Relaxed structures from a DFT study of these cases:
- the reaction MeSO3H → O3SMe* + H* (by O-H scission, opening one of the surface's Si-O bonds; MeSO3H = methanesulfonic acid) on methylated amorphous SiO2 (a model of SiOCH), with 2.8 Si-CH3 and 1.4 OH per nm²
- the reaction OH* + MeSO3H → O3SMe* + H2O (MeSO3H = methanesulfonic acid) on methylated amorphous SiO2 (a model of SiOCH), with 2.8 Si-CH3 and 1.4 OH per nm²
- methanesulfonic acid adsorbed on methylated amorphous SiO2 (a model of SiOCH), with 2.8 Si-CH3 and 1.4 OH per nm²

They can include metastable forms and reference structures, such as a clean host or a free molecule. Learned potentials proposed many of the starting structures, and made any amorphous part.

A slab (C5H24O59SSi29), relaxed in r2SCAN+rVV10 with the first 34 atoms held:
118
Lattice="12.0481 0 0 -0.1842 12.0409 0 0 0 30" pbc="T T F"
H 6.495 8.504 6
H 1.397 2.37 6.221
H 5.891 4.253 6.189
H 11.44 11.547 6.236
O 0.269 11.59 6.618
O 0.771 2.226 6.933
O 8.161 3.645 7.092
H 10.634 4.226 7.212
Si 6.606 3.958 7.436
Si 6.571 8.685 7.449
Si 0.771 0.764 7.654
O 7.192 10.182 7.744
H 2.94 4.14 7.884
Si 9.444 3.98 8.027
O 5.941 2.668 8.148
O 7.549 7.546 8.092
O 5.076 8.57 8.086
O 2.237 0.405 8.21
O 6.488 5.182 8.481
O 9.145 0.083 8.704
O 11.695 0.874 8.784
O 9.067 5.368 8.81
O 3.884 10.753 8.875
O 9.703 2.679 8.951
Si 7.654 6.183 8.968
Si 7.948 10.878 9
Si 3.326 0.06 9.346
Si 10.2 1.178 9.301
Si 4.285 9.267 9.312
O 8.806 9.659 9.647
O 2.968 8.441 9.835
O 6.863 11.426 10.101
O 5.329 9.28 10.562
O 2.308 11.819 10.685
Si 3.017 4.3 9.331
O 3.029 5.895 9.47
O 4.476 1.161 9.664
Si 5.369 2.513 9.67
O 4.38 3.739 9.993
O 1.799 3.608 10.151
O 7.314 6.459 10.518
Si 2.854 7.023 10.581
O 6.538 2.633 10.809
O 10.327 1.085 10.903
Si 9.205 9.485 11.214
O 1.413 6.778 11.286
O 10.678 10.038 11.49
O 11.73 3.251 11.551
O 4.135 7.042 11.591
Si 1.299 3.314 11.665
O 9.032 7.968 11.714
Si 7.094 11.471 11.713
Si 10.471 2.319 11.941
O 9.047 3.151 11.879
Si 4.989 8.398 11.923
Si 7.581 2.416 12.037
Si 7.694 7.084 11.952
Si 2.002 0.293 12.128
O 7.933 0.851 12.051
O 8.167 10.346 12.097
O 1.979 1.93 12.21
O 0.317 11.833 12.341
O 6.428 7.957 12.513
O 1.697 4.567 12.651
O 5.861 11.286 12.748
Si 1.163 6.119 12.755
Si 11.433 10.609 12.801
O 4.046 9.244 12.923
O 8.021 5.958 13.035
O 2.77 11.601 13.212
O 0.278 9.355 13.292
O 10.764 1.802 13.426
O 11.707 6.115 13.361
O 7.056 2.759 13.534
H 9.243 3.888 13.738
O 1.938 7.175 13.733
O 10.41 11.24 13.899
Si 3.349 10.282 13.953
H 3.96 2.027 14.335
Si 1.135 8.475 14.352
Si 5.961 11.275 14.407
Si 10.312 0.697 14.531
H 2.744 3.302 14.647
O 9.157 4.256 14.627
Si 8.512 5.758 14.58
H 6.972 9.112 14.737
H 8.232 10.34 14.719
O 8.744 0.98 14.793
O 6.207 0.755 14.932
Si 7.389 1.877 14.91
Si 11.317 6.459 14.95
O 2.273 9.497 14.876
O 9.726 6.785 14.961
O 4.487 10.814 14.97
C 3.5 2.658 15.094
C 7.223 10.123 15.062
H 6.224 5.503 15.418
O 0.071 7.839 15.385
O 1.739 0.804 15.573
H 4.25 3.247 15.617
H 11.476 4.131 15.742
C 7.113 6.051 15.732
H 6.867 7.115 15.735
H -0.011 0.829 15.944
O 11.067 0.897 15.926
H 0.899 5.056 16.104
C 11.855 5.101 16.063
H 4.089 0.038 16.2
H 7.208 10.151 16.154
S 2.682 1.643 16.281
C 7.287 2.766 16.508
H 6.452 3.463 16.555
H 8.205 3.3 16.739
O 3.831 0.732 16.849
H 7.357 5.769 16.757
H 11.51 5.278 17.085
H 7.121 2.007 17.277
O 2.228 2.449 17.364

A slab (C5H24O59SSi29), relaxed in r2SCAN+rVV10 with the first 34 atoms held:
118
Lattice="12.0481 0 0 -0.1842 12.0409 0 0 0 30" pbc="T T F"
H 6.495 8.504 6
H 1.397 2.37 6.221
H 5.891 4.253 6.189
H 11.44 11.547 6.236
O 0.269 11.59 6.618
O 0.771 2.226 6.933
O 8.161 3.645 7.092
H 10.634 4.226 7.212
Si 6.606 3.958 7.436
Si 6.571 8.685 7.449
Si 0.771 0.764 7.654
O 7.192 10.182 7.744
H 2.94 4.14 7.884
Si 9.444 3.98 8.027
O 5.941 2.668 8.148
O 7.549 7.546 8.092
O 5.076 8.57 8.086
O 2.237 0.405 8.21
O 6.488 5.182 8.481
O 9.145 0.083 8.704
O 11.695 0.874 8.784
O 9.067 5.368 8.81
O 3.884 10.753 8.875
O 9.703 2.679 8.951
Si 7.654 6.183 8.968
Si 7.948 10.878 9
Si 3.326 0.06 9.346
Si 10.2 1.178 9.301
Si 4.285 9.267 9.312
O 8.806 9.659 9.647
O 2.968 8.441 9.835
O 6.863 11.426 10.101
O 5.329 9.28 10.562
O 2.308 11.819 10.685
Si 3.017 4.301 9.331
O 3.031 5.896 9.47
O 4.476 1.161 9.663
Si 5.369 2.513 9.671
O 4.38 3.739 9.994
O 1.796 3.612 10.149
O 7.313 6.46 10.517
Si 2.854 7.024 10.582
O 6.536 2.633 10.812
O 10.325 1.083 10.903
Si 9.204 9.485 11.215
O 1.412 6.778 11.286
O 11.728 3.252 11.546
O 10.677 10.039 11.489
O 4.134 7.043 11.593
Si 1.296 3.316 11.662
O 9.032 7.967 11.714
Si 7.094 11.471 11.714
Si 10.47 2.319 11.939
O 9.046 3.151 11.879
Si 4.989 8.398 11.923
Si 7.581 2.416 12.039
Si 7.694 7.083 11.951
Si 1.999 0.295 12.127
O 7.933 0.85 12.052
O 8.166 10.345 12.098
O 1.979 1.932 12.205
O 0.314 11.837 12.336
O 6.428 7.957 12.513
O 1.693 4.569 12.65
O 5.861 11.288 12.749
Si 1.159 6.121 12.755
Si 11.434 10.611 12.798
O 4.047 9.246 12.925
O 8.02 5.955 13.032
O 2.765 11.602 13.212
O 0.284 9.358 13.285
O 10.767 1.803 13.423
O 11.704 6.117 13.361
O 7.06 2.758 13.539
H 9.251 3.888 13.729
O 1.936 7.175 13.735
O 10.414 11.24 13.899
Si 3.349 10.284 13.953
H 4.001 2.03 14.243
Si 1.133 8.478 14.351
Si 5.961 11.273 14.408
Si 10.32 0.698 14.53
H 2.854 3.37 14.535
O 9.169 4.255 14.619
Si 8.514 5.753 14.576
H 6.977 9.107 14.723
H 8.23 10.341 14.731
O 8.752 0.975 14.795
O 6.216 0.752 14.936
Si 7.397 1.873 14.912
Si 11.313 6.463 14.95
O 2.272 9.498 14.877
C 3.578 2.698 14.991
O 9.72 6.787 14.962
O 4.484 10.821 14.969
C 7.22 10.115 15.062
H 6.239 5.438 15.42
O 0.066 7.845 15.382
O 1.741 0.933 15.51
H 4.361 3.258 15.497
C 7.107 6.026 15.723
H 6.821 7.08 15.699
H 11.457 4.143 15.766
H 0.005 0.883 15.924
O 11.08 0.901 15.922
H 0.901 5.049 16.079
C 11.858 5.112 16.065
H 4.075 0.096 16.164
S 2.716 1.749 16.2
H 7.193 10.13 16.154
C 7.302 2.753 16.516
H 6.422 3.389 16.605
H 8.191 3.346 16.716
O 3.825 0.805 16.799
H 7.359 5.776 16.753
H 11.543 5.308 17.093
H 7.221 1.979 17.283
O 2.295 2.599 17.261

A slab (C5H24O59SSi29), relaxed in r2SCAN+rVV10 with the first 34 atoms held:
118
Lattice="12.0481 0 0 -0.1842 12.0409 0 0 0 30" pbc="T T F"
H 6.495 8.504 6
H 1.397 2.37 6.221
H 5.891 4.253 6.189
H 11.44 11.547 6.236
O 0.269 11.59 6.618
O 0.771 2.226 6.933
O 8.161 3.645 7.092
H 10.634 4.226 7.212
Si 6.606 3.958 7.436
Si 6.571 8.685 7.449
Si 0.771 0.764 7.654
O 7.192 10.182 7.744
H 2.94 4.14 7.884
Si 9.444 3.98 8.027
O 5.941 2.668 8.148
O 7.549 7.546 8.092
O 5.076 8.57 8.086
O 2.237 0.405 8.21
O 6.488 5.182 8.481
O 9.145 0.083 8.704
O 11.695 0.874 8.784
O 9.067 5.368 8.81
O 3.884 10.753 8.875
O 9.703 2.679 8.951
Si 7.654 6.183 8.968
Si 7.948 10.878 9
Si 3.326 0.06 9.346
Si 10.2 1.178 9.301
Si 4.285 9.267 9.312
O 8.806 9.659 9.647
O 2.968 8.441 9.835
O 6.863 11.426 10.101
O 5.329 9.28 10.562
O 2.308 11.819 10.685
Si 3.014 4.303 9.329
O 3.022 5.898 9.462
O 4.474 1.161 9.659
Si 5.363 2.513 9.669
O 4.379 3.742 9.99
O 1.791 3.619 10.146
O 7.315 6.463 10.518
Si 2.852 7.023 10.579
O 6.53 2.614 10.813
O 10.326 1.093 10.904
Si 9.208 9.483 11.211
O 1.411 6.793 11.287
O 10.683 10.046 11.471
O 11.727 3.268 11.55
O 4.141 7.03 11.58
Si 1.303 3.328 11.667
O 9.029 7.97 11.719
Si 7.097 11.467 11.713
Si 10.459 2.349 11.916
O 9.029 3.163 11.856
Si 4.975 8.396 11.917
Si 7.576 2.409 12.037
Si 7.685 7.09 11.954
Si 2.015 0.305 12.133
O 7.942 0.843 12.077
O 8.178 10.35 12.095
O 1.977 1.936 12.182
O 0.322 11.851 12.364
O 6.418 7.964 12.514
O 1.688 4.584 12.643
O 5.865 11.268 12.74
Si 1.16 6.13 12.756
Si 11.43 10.619 12.782
O 3.988 9.242 12.874
O 8.014 5.964 13.039
O 2.757 11.617 13.246
O 0.255 9.369 13.301
O 10.724 1.834 13.415
O 11.699 6.138 13.356
O 7.074 2.752 13.541
O 1.928 7.194 13.733
H 9.214 3.892 13.769
Si 3.357 10.279 13.949
O 10.371 11.256 13.86
Si 1.127 8.489 14.352
Si 5.969 11.238 14.403
Si 10.288 0.702 14.479
Si 8.496 5.778 14.588
O 9.139 4.271 14.654
H 7.072 9.11 14.681
H 8.283 10.381 14.72
O 6.231 0.717 14.935
O 8.782 1.053 14.919
Si 7.355 1.884 14.927
Si 11.308 6.48 14.942
O 2.257 9.519 14.877
O 4.533 10.716 14.948
O 9.715 6.803 14.962
C 7.277 10.12 15.039
O 1.69 1.787 15.201
H 0.816 1.327 15.317
H 6.221 5.476 15.45
O 0.06 7.858 15.389
H 11.464 4.159 15.698
C 7.09 6.074 15.729
H 6.802 7.126 15.678
O 11.313 0.774 15.751
C 11.854 5.117 16.042
H 0.897 5.059 16.059
H 7.241 10.112 16.131
H 4.045 0.82 16.373
H 11.202 1.404 16.472
C 7.132 2.795 16.5
H 6.175 3.319 16.512
O 2.988 3.399 16.461
S 2.187 2.229 16.635
H 7.931 3.498 16.716
H 7.343 5.855 16.767
C 3.238 0.89 17.099
H 11.521 5.273 17.07
H 2.47 12.012 17.12
H 7.103 2.045 17.295
O 1.042 2.258 17.509
H 3.626 1.12 18.09

A slab (C5H24O59SSi29), relaxed in r2SCAN+rVV10 with the first 34 atoms held:
118
Lattice="12.0481 0 0 -0.1842 12.0409 0 0 0 30" pbc="T T F"
H 6.495 8.504 6
H 1.397 2.37 6.221
H 5.891 4.253 6.189
H 11.44 11.547 6.236
O 0.269 11.59 6.618
O 0.771 2.226 6.933
O 8.161 3.645 7.092
H 10.634 4.226 7.212
Si 6.606 3.958 7.436
Si 6.571 8.685 7.449
Si 0.771 0.764 7.654
O 7.192 10.182 7.744
H 2.94 4.14 7.884
Si 9.444 3.98 8.027
O 5.941 2.668 8.148
O 7.549 7.546 8.092
O 5.076 8.57 8.086
O 2.237 0.405 8.21
O 6.488 5.182 8.481
O 9.145 0.083 8.704
O 11.695 0.874 8.784
O 9.067 5.368 8.81
O 3.884 10.753 8.875
O 9.703 2.679 8.951
Si 7.654 6.183 8.968
Si 7.948 10.878 9
Si 3.326 0.06 9.346
Si 10.2 1.178 9.301
Si 4.285 9.267 9.312
O 8.806 9.659 9.647
O 2.968 8.441 9.835
O 6.863 11.426 10.101
O 5.329 9.28 10.562
O 2.308 11.819 10.685
Si 3.01 4.298 9.332
O 3.011 5.893 9.471
O 4.475 1.162 9.662
Si 5.364 2.516 9.668
O 4.38 3.745 9.989
O 1.798 3.599 10.154
O 7.314 6.463 10.517
Si 2.849 7.024 10.583
O 6.535 2.631 10.806
O 10.326 1.086 10.903
Si 9.211 9.485 11.212
O 1.41 6.792 11.296
O 10.684 10.043 11.483
O 11.735 3.249 11.561
O 4.139 7.034 11.582
Si 1.307 3.315 11.675
O 9.031 7.971 11.717
Si 7.102 11.471 11.71
Si 10.467 2.327 11.933
O 9.043 3.159 11.863
Si 4.982 8.395 11.919
Si 7.582 2.418 12.027
Si 7.69 7.089 11.951
Si 2.014 0.297 12.135
O 7.937 0.852 12.055
O 8.177 10.351 12.096
O 1.986 1.93 12.214
O 0.326 11.839 12.356
O 6.424 7.964 12.514
O 1.698 4.576 12.645
O 5.872 11.28 12.746
Si 1.164 6.121 12.762
Si 11.435 10.614 12.796
O 4.019 9.238 12.902
O 8.015 5.96 13.033
O 2.78 11.604 13.221
O 0.272 9.359 13.296
O 10.727 1.814 13.427
O 11.706 6.117 13.369
O 7.061 2.752 13.53
O 1.934 7.18 13.743
H 9.261 3.895 13.753
O 10.398 11.245 13.887
Si 3.353 10.276 13.955
Si 1.131 8.479 14.354
Si 5.963 11.252 14.401
Si 10.302 0.697 14.523
O 9.134 4.255 14.64
Si 8.501 5.764 14.578
H 8.265 10.369 14.699
O 8.732 0.969 14.826
H 7.02 9.129 14.769
O 6.174 0.755 14.924
Si 7.381 1.878 14.901
O 2.268 9.501 14.881
Si 11.309 6.468 14.953
O 9.714 6.792 14.957
O 4.518 10.755 14.958
H 4.523 1.467 15.126
C 7.266 10.15 15.065
O 3.885 2.176 15.382
H 6.218 5.477 15.423
O 0.062 7.85 15.39
O 1.848 0.8 15.659
C 7.096 6.049 15.726
H 6.827 7.107 15.711
H 11.411 4.159 15.797
H 0.02 0.863 15.882
O 11.096 0.895 15.901
H 0.872 5.028 16.09
C 11.832 5.122 16.083
H 7.268 10.201 16.156
S 2.746 1.692 16.354
C 7.228 2.764 16.498
H 6.327 3.377 16.535
H 8.095 3.381 16.717
H 7.346 5.789 16.756
O 2.212 2.875 16.946
H 11.521 5.34 17.107
H 3.902 11.934 17.058
H 7.147 1.999 17.275
C 3.618 0.74 17.558
H 4.35 1.381 18.042
H 2.876 0.392 18.274

A slab (C5H24O59SSi29), relaxed in r2SCAN+rVV10 with the first 34 atoms held:
118
Lattice="12.0481 0 0 -0.1842 12.0409 0 0 0 30" pbc="T T F"
H 6.495 8.504 6
H 1.397 2.37 6.221
H 5.891 4.253 6.189
H 11.44 11.547 6.236
O 0.269 11.59 6.618
O 0.771 2.226 6.933
O 8.161 3.645 7.092
H 10.634 4.226 7.212
Si 6.606 3.958 7.436
Si 6.571 8.685 7.449
Si 0.771 0.764 7.654
O 7.192 10.182 7.744
H 2.94 4.14 7.884
Si 9.444 3.98 8.027
O 5.941 2.668 8.148
O 7.549 7.546 8.092
O 5.076 8.57 8.086
O 2.237 0.405 8.21
O 6.488 5.182 8.481
O 9.145 0.083 8.704
O 11.695 0.874 8.784
O 9.067 5.368 8.81
O 3.884 10.753 8.875
O 9.703 2.679 8.951
Si 7.654 6.183 8.968
Si 7.948 10.878 9
Si 3.326 0.06 9.346
Si 10.2 1.178 9.301
Si 4.285 9.267 9.312
O 8.806 9.659 9.647
O 2.968 8.441 9.835
O 6.863 11.426 10.101
O 5.329 9.28 10.562
O 2.308 11.819 10.685
Si 3.009 4.303 9.328
O 3.019 5.896 9.471
O 4.475 1.161 9.662
Si 5.363 2.515 9.67
O 4.371 3.738 9.995
O 1.781 3.614 10.133
O 7.307 6.461 10.518
Si 2.844 7.026 10.582
O 6.518 2.627 10.828
O 10.329 1.092 10.902
Si 9.204 9.48 11.214
O 1.397 6.799 11.279
O 11.713 3.271 11.537
O 10.675 10.039 11.486
Si 1.282 3.323 11.648
O 4.126 7.035 11.592
O 9.018 7.966 11.719
Si 7.105 11.472 11.711
Si 10.456 2.338 11.926
O 9.029 3.166 11.864
Si 4.965 8.404 11.918
O 7.959 0.849 12.039
Si 7.58 2.407 12.039
Si 7.672 7.091 11.955
Si 2.004 0.299 12.13
O 8.169 10.343 12.098
O 1.968 1.937 12.172
O 0.32 11.836 12.343
O 6.405 7.967 12.516
O 1.683 4.585 12.622
Si 1.144 6.133 12.745
Si 11.433 10.611 12.796
O 5.882 11.309 12.757
O 3.98 9.269 12.857
O 7.987 5.966 13.045
O 0.273 9.355 13.283
O 2.764 11.645 13.254
O 10.735 1.828 13.414
O 11.693 6.125 13.357
H 3.968 2.359 13.637
O 7.068 2.711 13.553
H 9.25 3.908 13.745
O 1.93 7.176 13.729
O 10.409 11.251 13.891
Si 3.356 10.293 13.954
H 3.383 3.983 14.092
Si 1.135 8.483 14.348
C 3.896 3.09 14.439
Si 5.987 11.232 14.415
Si 10.337 0.711 14.52
O 9.135 4.267 14.634
Si 8.499 5.775 14.585
H 7.079 9.112 14.704
H 8.303 10.376 14.718
O 8.763 0.951 14.832
H 4.879 3.348 14.823
Si 7.408 1.845 14.934
Si 11.306 6.476 14.946
O 9.714 6.806 14.946
O 2.266 9.51 14.867
O 4.552 10.699 14.94
O 6.203 0.722 14.992
C 7.3 10.124 15.048
O 1.618 2.093 15.28
O 0.065 7.852 15.379
H 6.241 5.47 15.512
H 11.45 4.155 15.748
H 6.834 7.114 15.737
H 4.578 1.031 15.821
H 0.027 1.282 15.802
S 2.932 2.435 15.762
C 7.122 6.061 15.765
O 11.173 0.928 15.868
O 3.628 1.057 16.076
H 0.872 5.068 16.119
C 11.83 5.124 16.07
H 7.272 10.129 16.141
C 7.283 2.746 16.526
H 6.378 3.349 16.617
H 8.148 3.376 16.712
H 7.416 5.831 16.79
O 3.042 3.317 16.881
H 11.475 5.312 17.086
H 7.241 1.982 17.307

A slab (C5H24O59SSi29), relaxed in r2SCAN+rVV10 with the first 34 atoms held:
118
Lattice="12.0481 0 0 -0.1842 12.0409 0 0 0 30" pbc="T T F"
H 6.495 8.504 6
H 1.397 2.37 6.221
H 5.891 4.253 6.189
H 11.44 11.547 6.236
O 0.269 11.59 6.618
O 0.771 2.226 6.933
O 8.161 3.645 7.092
H 10.634 4.226 7.212
Si 6.606 3.958 7.436
Si 6.571 8.685 7.449
Si 0.771 0.764 7.654
O 7.192 10.182 7.744
H 2.94 4.14 7.884
Si 9.444 3.98 8.027
O 5.941 2.668 8.148
O 7.549 7.546 8.092
O 5.076 8.57 8.086
O 2.237 0.405 8.21
O 6.488 5.182 8.481
O 9.145 0.083 8.704
O 11.695 0.874 8.784
O 9.067 5.368 8.81
O 3.884 10.753 8.875
O 9.703 2.679 8.951
Si 7.654 6.183 8.968
Si 7.948 10.878 9
Si 3.326 0.06 9.346
Si 10.2 1.178 9.301
Si 4.285 9.267 9.312
O 8.806 9.659 9.647
O 2.968 8.441 9.835
O 6.863 11.426 10.101
O 5.329 9.28 10.562
O 2.308 11.819 10.685
Si 3.009 4.301 9.329
O 3.015 5.895 9.473
O 4.475 1.161 9.663
Si 5.364 2.514 9.671
O 4.373 3.739 9.994
O 1.783 3.61 10.136
O 7.304 6.463 10.516
Si 2.843 7.027 10.583
O 6.52 2.626 10.828
O 10.329 1.092 10.901
Si 9.203 9.478 11.214
O 1.396 6.802 11.284
O 11.714 3.269 11.54
O 10.676 10.035 11.484
O 4.125 7.036 11.592
Si 1.282 3.323 11.652
O 9.018 7.963 11.717
Si 7.105 11.471 11.712
Si 10.458 2.336 11.929
O 9.031 3.164 11.87
Si 4.965 8.404 11.919
O 7.962 0.847 12.036
Si 7.581 2.404 12.04
Si 7.671 7.09 11.953
Si 2.003 0.298 12.13
O 8.168 10.34 12.098
O 1.968 1.936 12.178
O 0.317 11.836 12.337
O 6.405 7.966 12.516
O 1.681 4.586 12.624
Si 1.142 6.134 12.748
Si 11.434 10.609 12.792
O 5.883 11.311 12.76
O 3.981 9.269 12.859
O 7.985 5.962 13.039
O 0.281 9.358 13.279
O 2.759 11.64 13.254
O 10.741 1.822 13.415
O 11.689 6.125 13.359
H 3.933 2.394 13.643
O 7.069 2.704 13.555
H 9.241 3.907 13.73
O 1.927 7.175 13.735
O 10.41 11.244 13.888
Si 3.355 10.292 13.956
H 3.396 4.024 14.13
Si 1.133 8.485 14.348
Si 5.988 11.231 14.418
Si 10.342 0.703 14.518
C 3.894 3.114 14.456
O 9.142 4.267 14.622
Si 8.494 5.769 14.579
H 7.079 9.107 14.691
H 8.302 10.371 14.732
O 8.769 0.942 14.829
H 4.889 3.344 14.827
Si 7.413 1.837 14.936
Si 11.297 6.481 14.946
O 9.704 6.806 14.944
O 2.267 9.508 14.871
O 4.551 10.7 14.942
O 6.21 0.717 15.002
C 7.296 10.115 15.048
O 1.597 2.193 15.332
O 0.055 7.859 15.376
H 6.229 5.456 15.476
C 7.106 6.044 15.749
H 6.818 7.097 15.727
H 0.023 1.301 15.805
S 2.937 2.459 15.785
H 11.452 4.164 15.76
O 11.184 0.911 15.865
H 4.536 1.01 15.874
O 3.566 1.033 16.024
H 0.864 5.091 16.136
C 11.821 5.137 16.079
H 7.258 10.107 16.14
C 7.307 2.744 16.525
H 6.418 3.369 16.616
H 8.188 3.354 16.706
H 7.381 5.802 16.776
O 3.128 3.295 16.93
H 11.458 5.33 17.091
H 7.248 1.984 17.309

A slab (C4H20O56Si29), relaxed in r2SCAN+rVV10 with the first 34 atoms held:
109
Lattice="12.0481 0 0 -0.1842 12.0409 0 0 0 30" pbc="T T F"
H 6.495 8.504 6
H 1.397 2.37 6.221
H 5.891 4.253 6.189
H 11.44 11.547 6.236
O 0.269 11.59 6.618
O 0.771 2.226 6.933
O 8.161 3.645 7.092
H 10.634 4.226 7.212
Si 6.606 3.958 7.436
Si 6.571 8.685 7.449
Si 0.771 0.764 7.654
O 7.192 10.182 7.744
H 2.94 4.14 7.884
Si 9.444 3.98 8.027
O 5.941 2.668 8.148
O 7.549 7.546 8.092
O 5.076 8.57 8.086
O 2.237 0.405 8.21
O 6.488 5.182 8.481
O 9.145 0.083 8.704
O 11.695 0.874 8.784
O 9.067 5.368 8.81
O 3.884 10.753 8.875
O 9.703 2.679 8.951
Si 7.654 6.183 8.968
Si 7.948 10.878 9
Si 3.326 0.06 9.346
Si 10.2 1.178 9.301
Si 4.285 9.267 9.312
O 8.806 9.659 9.647
O 2.968 8.441 9.835
O 6.863 11.426 10.101
O 5.329 9.28 10.562
O 2.308 11.819 10.685
Si 3.013 4.297 9.331
O 3.009 5.892 9.469
O 4.473 1.164 9.663
Si 5.366 2.515 9.67
O 4.382 3.745 9.99
O 1.8 3.596 10.151
O 7.307 6.466 10.516
Si 2.849 7.024 10.581
O 6.538 2.631 10.806
O 10.324 1.085 10.904
Si 9.202 9.483 11.212
O 1.408 6.794 11.292
O 10.68 10.032 11.478
O 11.729 3.254 11.55
O 4.137 7.031 11.581
Si 1.3 3.314 11.668
O 9.02 7.971 11.72
Si 7.091 11.467 11.715
Si 10.468 2.326 11.934
O 9.043 3.151 11.878
Si 4.969 8.401 11.918
Si 7.576 2.414 12.037
Si 7.675 7.093 11.952
Si 2.009 0.294 12.132
O 7.929 0.849 12.062
O 8.18 10.356 12.097
O 1.971 1.928 12.215
O 0.319 11.833 12.338
O 6.41 7.967 12.517
O 1.689 4.574 12.643
O 5.862 11.263 12.743
Si 1.159 6.12 12.755
Si 11.438 10.602 12.782
O 3.973 9.246 12.866
O 8.004 5.964 13.033
O 0.279 9.351 13.281
O 2.738 11.617 13.263
O 10.763 1.801 13.42
O 11.699 6.125 13.358
O 7.063 2.764 13.535
H 9.212 3.89 13.737
O 1.934 7.169 13.743
O 10.421 11.234 13.897
Si 3.355 10.277 13.957
Si 1.135 8.475 14.346
Si 5.962 11.249 14.41
Si 10.303 0.691 14.506
O 9.167 4.276 14.622
Si 8.5 5.769 14.575
H 7.058 9.121 14.717
H 8.276 10.387 14.721
O 8.76 1.014 14.822
O 6.212 0.733 14.923
Si 7.365 1.871 14.906
Si 11.301 6.477 14.939
O 2.26 9.502 14.88
O 4.531 10.709 14.949
O 9.71 6.804 14.957
C 7.273 10.136 15.053
H 6.229 5.458 15.429
O 0.059 7.854 15.381
C 7.096 6.05 15.724
H 6.81 7.103 15.689
H 11.435 4.162 15.764
O 11.105 0.878 15.898
H 11.954 0.449 16.008
H 0.883 5.068 16.068
C 11.84 5.128 16.064
H 7.247 10.15 16.145
C 7.231 2.772 16.496
H 6.314 3.358 16.549
H 8.083 3.415 16.692
H 7.35 5.81 16.757
H 11.521 5.332 17.089
H 7.18 2.011 17.278

A slab (C5H22O58SSi29), relaxed in r2SCAN+rVV10 with the first 34 atoms held:
115
Lattice="12.0481 0 0 -0.1842 12.0409 0 0 0 30" pbc="T T F"
H 6.495 8.504 6
H 1.397 2.37 6.221
H 5.891 4.253 6.189
H 11.44 11.547 6.235
O 0.269 11.591 6.618
O 0.771 2.226 6.933
O 8.161 3.645 7.092
H 10.633 4.226 7.212
Si 6.606 3.958 7.436
Si 6.571 8.685 7.449
Si 0.771 0.764 7.654
O 7.192 10.182 7.744
H 2.94 4.14 7.884
Si 9.444 3.98 8.027
O 5.941 2.668 8.148
O 7.549 7.546 8.092
O 5.076 8.57 8.086
O 2.237 0.405 8.21
O 6.488 5.182 8.481
O 9.145 0.083 8.704
O 11.695 0.874 8.784
O 9.067 5.368 8.81
O 3.884 10.753 8.875
O 9.703 2.679 8.951
Si 7.654 6.183 8.968
Si 7.948 10.878 9.001
Si 3.326 0.06 9.346
Si 10.2 1.178 9.301
Si 4.285 9.267 9.312
O 8.806 9.659 9.647
O 2.968 8.441 9.835
O 6.863 11.426 10.101
O 5.329 9.28 10.562
O 2.308 11.819 10.685
Si 3.009 4.296 9.331
O 3.001 5.891 9.464
O 4.475 1.164 9.66
Si 5.363 2.517 9.666
O 4.38 3.746 9.989
O 1.798 3.594 10.153
O 7.312 6.46 10.518
Si 2.851 7.022 10.578
O 6.541 2.637 10.797
O 10.323 1.089 10.906
Si 9.202 9.486 11.215
O 1.412 6.793 11.296
O 10.676 10.035 11.497
O 11.736 3.253 11.563
O 4.145 7.023 11.569
Si 1.311 3.306 11.675
O 9.023 7.972 11.719
Si 7.086 11.467 11.714
Si 10.471 2.332 11.932
O 9.044 3.152 11.883
Si 4.974 8.393 11.917
Si 7.573 2.418 12.028
Si 7.682 7.09 11.952
Si 2.015 0.288 12.14
O 7.923 0.852 12.057
O 8.18 10.361 12.1
O 1.982 1.923 12.214
O 0.318 11.828 12.311
O 6.417 7.962 12.514
O 1.698 4.57 12.644
O 5.86 11.261 12.744
Si 1.165 6.114 12.755
Si 11.454 10.607 12.789
O 3.989 9.217 12.888
O 8.017 5.965 13.036
O 2.776 11.579 13.212
O 0.277 9.351 13.299
O 10.758 1.807 13.429
O 11.706 6.121 13.363
O 7.048 2.773 13.522
H 9.205 3.893 13.727
O 1.938 7.16 13.747
O 10.43 11.236 13.918
Si 3.357 10.266 13.958
Si 1.144 8.467 14.349
Si 5.946 11.255 14.41
Si 10.251 0.689 14.466
O 9.168 4.269 14.617
Si 8.509 5.767 14.578
H 8.263 10.373 14.712
O 8.714 0.99 14.784
H 7.024 9.128 14.752
O 6.176 0.744 14.913
Si 7.329 1.875 14.89
Si 11.313 6.465 14.946
O 2.268 9.488 14.889
O 9.722 6.795 14.968
O 4.527 10.701 14.958
C 7.26 10.148 15.062
O 1.187 0.463 15.155
H 6.234 5.465 15.428
O 0.066 7.849 15.389
C 7.105 6.049 15.727
H 6.826 7.104 15.698
H 11.428 4.156 15.782
O 10.965 0.897 15.948
H 0.894 5.031 16.055
C 11.853 5.117 16.069
H 7.244 10.183 16.154
S 0.419 0.586 16.361
H 11.663 10.352 16.381
C 7.23 2.767 16.486
H 6.323 3.367 16.549
H 8.094 3.395 16.679
H 7.357 5.802 16.758
H 11.558 5.327 17.099
C 0.06 11.037 17.101
H 7.17 2.003 17.264
O 0.784 1.54 17.354
H 1.061 10.704 17.368
H 11.484 11.137 17.986
